Relaxed structures: Cmc21 K2S3(010) on Fm-3m MnS(100)

1 cell of K2S3(010) on 2 of MnS(100), with [100] along [01-1]; the film is strained by −0.1% and −0.7% in the plane and +0.7% along its normal. The learned potential PET-MAD placed the film on the substrate, for up to three pairs of terminations. DFT then relaxed up to 6 Å on each side of the interface, with the rest of the substrate held and the rest of the film rigid, and the same atoms of each slab alone.

The interface (16 K, 28 Mn and 52 S atoms), relaxed in r2SCAN+rVV10:
96
Lattice="0 7.261 0 -7.2921 0 0 0 0 50.4" pbc="T T F"
S -5.47 1.75 7.048
S -1.824 1.75 7.048
S -5.47 5.382 7.048
S -1.824 5.382 7.048
Mn -3.648 3.568 7.235
Mn -0.002 3.568 7.235
Mn -3.648 7.199 7.233
Mn -0.002 7.199 7.233
Mn -5.47 1.754 9.667
Mn -1.824 1.754 9.667
Mn -5.47 5.384 9.666
Mn -1.824 5.384 9.666
S -3.646 7.198 9.749
S 0 7.198 9.749
S -3.646 3.567 9.751
S 0 3.567 9.751
S -5.469 1.753 12.323
S -1.823 1.753 12.323
Mn -3.646 3.568 12.323
Mn 0 3.568 12.323
S -5.469 5.383 12.323
S -1.823 5.383 12.323
Mn -3.646 7.199 12.323
Mn 0 7.199 12.323
Mn -5.469 1.768 14.896
Mn -1.823 1.768 14.896
S -3.646 3.584 14.896
S 0 3.584 14.896
Mn -5.469 5.399 14.896
Mn -1.823 5.399 14.896
S -3.646 7.214 14.896
S 0 7.214 14.896
S -5.469 1.784 17.468
S -1.823 1.784 17.468
Mn -3.646 3.599 17.468
Mn 0 3.599 17.468
S -5.469 5.415 17.468
S -1.823 5.415 17.468
Mn -3.646 7.23 17.468
Mn 0 7.23 17.468
S -3.642 3.587 19.981
S -3.64 7.232 19.982
Mn -5.521 1.772 20.058
S -0.007 3.586 20.118
Mn -1.78 5.402 20.072
S -0.001 7.213 20.119
Mn -1.776 1.762 20.156
Mn -5.506 5.392 20.151
Mn -3.638 0.03 22.37
Mn -3.636 3.622 22.369
S -5.481 1.793 22.602
S -1.842 5.423 22.63
S -1.911 1.796 22.843
S -5.353 5.426 22.763
Mn -7.287 3.656 22.911
Mn -0.002 7.217 22.908
K -4.79 1.775 25.448
K -2.949 5.407 25.473
S -0.07 3.719 25.592
S -0.072 7.096 25.59
S -6.291 5.408 26.204
S -2.502 1.776 27.419
S -3.654 0.091 27.91
S -3.662 3.454 27.913
K -6.585 1.762 28.277
K -1.131 5.39 28.566
K -4.804 5.416 30.21
K -2.831 1.768 30.438
S -0.053 0.098 30.993
S -7.287 3.441 30.973
S -6.14 1.755 31.427
S -2.494 5.386 32.336
S -3.696 3.729 32.776
S -3.644 7.069 32.786
K -6.477 5.395 33.326
K -1.178 1.777 33.614
K -4.822 1.778 35.114
K -2.831 5.399 35.406
S -7.287 7.071 35.941
S -0.053 3.729 35.962
S -6.14 5.386 36.395
S -2.494 1.756 37.304
S -3.696 0.099 37.744
S -3.644 3.439 37.754
K -6.477 1.764 38.295
K -1.178 5.407 38.583
K -4.762 5.393 40.079
K -2.89 1.762 40.345
S -0.019 0.086 40.937
S -0.024 3.442 40.934
S -6.137 1.766 41.378
S -2.485 5.389 42.332
S -3.664 3.72 42.756
S -3.655 7.061 42.756
K -6.311 5.395 43.196
K -1.326 1.771 43.349

The strained slab of Cmc21 K2S3(010) alone (16 K and 24 S atoms), relaxed in r2SCAN+rVV10:
40
Lattice="0 7.261 0 -7.2921 0 0 0 0 32" pbc="T T F"
K -4.964 1.766 7.031
K -2.662 5.397 7.159
S -0.021 3.728 7.606
S -0.024 7.069 7.605
S -6.117 5.4 8.008
S -2.468 1.769 9.005
S -3.66 0.094 9.438
S -3.663 3.442 9.439
K -6.531 1.763 10.003
K -1.09 5.393 10.246
K -4.798 5.413 11.781
K -2.829 1.769 12.071
S -0.052 0.099 12.627
S -7.285 3.442 12.606
S -6.138 1.756 13.061
S -2.492 5.387 13.97
S -3.694 3.73 14.409
S -3.642 7.07 14.419
K -6.475 5.396 14.96
K -1.176 1.778 15.248
K -4.821 1.779 16.748
K -2.829 5.4 17.039
S -0.052 3.73 17.595
S -7.285 7.072 17.574
S -6.138 5.387 18.029
S -2.492 1.756 18.938
S -3.694 0.1 19.378
S -3.642 3.44 19.387
K -6.475 1.765 19.928
K -1.176 5.408 20.216
K -4.76 5.394 21.713
K -2.889 1.763 21.979
S -0.017 0.087 22.571
S -0.022 3.443 22.568
S -6.135 1.767 23.011
S -2.483 5.39 23.965
S -3.662 3.72 24.389
S -3.654 7.062 24.389
K -6.309 5.396 24.829
K -1.324 1.772 24.982

The interface (16 K, 28 Mn and 52 S atoms), relaxed in r2SCAN+rVV10:
96
Lattice="0 7.261 0 -7.2921 0 0 0 0 50.4" pbc="T T F"
S -5.47 1.75 6.651
S -1.824 1.75 6.651
S -5.47 5.382 6.651
S -1.824 5.382 6.651
Mn -3.648 3.568 6.839
Mn -0.002 3.568 6.839
Mn -3.648 7.199 6.837
Mn -0.002 7.199 6.837
Mn -5.47 1.754 9.271
Mn -1.824 1.754 9.271
Mn -5.47 5.384 9.27
Mn -1.824 5.384 9.27
S -3.646 3.567 9.355
S 0 3.567 9.355
S -3.646 7.198 9.353
S 0 7.198 9.353
S -5.469 1.753 11.927
S -1.823 1.753 11.927
Mn -3.646 3.568 11.927
Mn 0 3.568 11.927
S -5.469 5.383 11.927
S -1.823 5.383 11.927
Mn -3.646 7.199 11.927
Mn 0 7.199 11.927
Mn -5.469 1.768 14.5
Mn -1.823 1.768 14.5
S -3.646 3.584 14.5
S 0 3.584 14.5
Mn -5.469 5.399 14.5
Mn -1.823 5.399 14.5
S -3.646 7.214 14.5
S 0 7.214 14.5
S -5.469 1.784 17.072
S -1.823 1.784 17.072
Mn -3.646 3.599 17.072
Mn 0 3.599 17.072
S -5.469 5.415 17.072
S -1.823 5.415 17.072
Mn -3.646 7.23 17.072
Mn 0 7.23 17.072
S -7.274 3.575 19.587
S -7.274 7.241 19.591
Mn -5.438 1.766 19.739
Mn -1.848 1.765 19.716
S -3.656 3.57 19.718
Mn -5.439 5.394 19.715
Mn -1.854 5.396 19.678
S -3.657 7.23 19.721
Mn -7.287 0.008 22.001
Mn -0.002 3.647 21.999
S -1.773 5.429 22.167
S -1.747 1.799 22.319
S -5.535 5.425 22.31
S -5.523 1.8 22.444
Mn -3.635 3.628 22.397
Mn -3.64 7.26 22.389
S -3.543 3.731 25.042
S -3.575 7.125 25.026
S -2.398 5.441 25.305
K -1.079 1.775 25.431
K -6.272 5.407 25.423
K -4.705 1.772 27.533
K -2.844 5.389 28.1
S -0.011 3.703 28.197
S -0.009 7.112 28.2
S -6.176 5.407 28.67
S -2.477 1.78 29.791
S -3.639 0.094 30.238
S -3.691 3.434 30.229
K -6.473 1.769 30.779
K -1.173 5.386 31.067
K -4.818 5.385 32.567
K -2.826 1.764 32.858
S -7.282 0.092 33.393
S -0.049 3.435 33.414
S -6.136 1.778 33.848
S -2.489 5.408 34.757
S -3.639 3.724 35.206
S -3.691 7.065 35.196
K -6.473 5.399 35.747
K -1.173 1.756 36.035
K -4.818 1.754 37.535
K -2.826 5.395 37.826
S -7.282 3.723 38.361
S -0.049 7.065 38.382
S -6.134 5.41 38.817
S -2.513 1.765 39.795
S -3.682 0.094 40.245
S -3.675 3.443 40.248
K -6.501 1.768 40.693
K -1.198 5.398 40.886
K -5.115 5.383 42.296
K -2.757 1.757 42.939
S -0.082 0.067 43.222
S -0.114 3.477 43.219
S -6.327 1.782 43.746

The strained slab of Cmc21 K2S3(010) alone (16 K and 24 S atoms), relaxed in r2SCAN+rVV10:
40
Lattice="0 7.261 0 -7.2921 0 0 0 0 32" pbc="T T F"
S -2.73 5.408 6.521
S -3.739 3.685 7.14
S -3.76 7.115 7.147
K -6.381 5.391 7.337
K -1.425 1.757 7.909
K -4.824 1.769 9.394
K -2.819 5.398 9.588
S -0.031 3.724 10.062
S -0.022 7.074 10.063
S -6.148 5.397 10.51
S -2.476 1.78 11.495
S -3.634 0.094 11.938
S -3.686 3.434 11.929
K -6.468 1.769 12.479
K -1.168 5.386 12.767
K -4.813 5.385 14.267
K -2.821 1.764 14.558
S -7.277 0.092 15.093
S -0.044 3.435 15.114
S -6.13 1.778 15.548
S -2.484 5.408 16.457
S -3.634 3.724 16.906
S -3.686 7.065 16.897
K -6.468 5.399 17.447
K -1.168 1.756 17.735
K -4.813 1.754 19.235
K -2.821 5.395 19.526
S -7.277 3.723 20.061
S -0.044 7.065 20.082
S -6.129 5.41 20.517
S -2.508 1.765 21.495
S -3.677 0.094 21.945
S -3.67 3.443 21.948
K -6.496 1.768 22.393
K -1.193 5.398 22.586
K -5.11 5.383 23.996
K -2.752 1.757 24.64
S -0.077 0.067 24.922
S -0.109 3.477 24.919
S -6.322 1.782 25.446
